Relaxed crystal structures

Ta3Ru5B2 (P4/mbm), relaxed in PBEsol:
{"group": "P4/mbm", "cell": {"a": 9.351, "c": 2.984}, "sites": [["Ta", "2a", 0, 0, 0], ["Ta", "4g", 0.1762, 0.6762, 0], ["Ru", "2c", 0, 0.5, 0.5], ["Ru", "8j", 0.071, 0.2184, 0.5], ["B", "4g", 0.3786, 0.8786, 0]]}
